Relaxed crystal structures

Ag2ZnSiSe3S (Cm), relaxed in HSE06:
{"group": "Cm", "cell": {"a": 7.745, "b": 7.864, "c": 7.282, "beta": 121.86}, "sites": [["Ag", "4b", 0, 0.2343, 0], ["Zn", "2a", 0.4897, 0, 0.4863], ["Si", "2a", 0.9997, 0, 0.4862], ["Se", "2a", 0.6516, 0, 0.2643], ["Se", "4b", 0.104, 0.2339, 0.706], ["S", "2a", 0.1246, 0, 0.2839]]}

Ag2ZnSiTe3S (Cm), relaxed in HSE06:
{"group": "Cm", "cell": {"a": 8.232, "b": 8.459, "c": 7.531, "beta": 122.45}, "sites": [["Ag", "4b", 0, 0.2231, 0], ["Zn", "2a", 0.4764, 0, 0.47], ["Si", "2a", 0.0052, 0, 0.4676], ["Te", "2a", 0.6391, 0, 0.2334], ["Te", "4b", 0.1058, 0.2381, 0.7049], ["S", "2a", 0.1238, 0, 0.272]]}
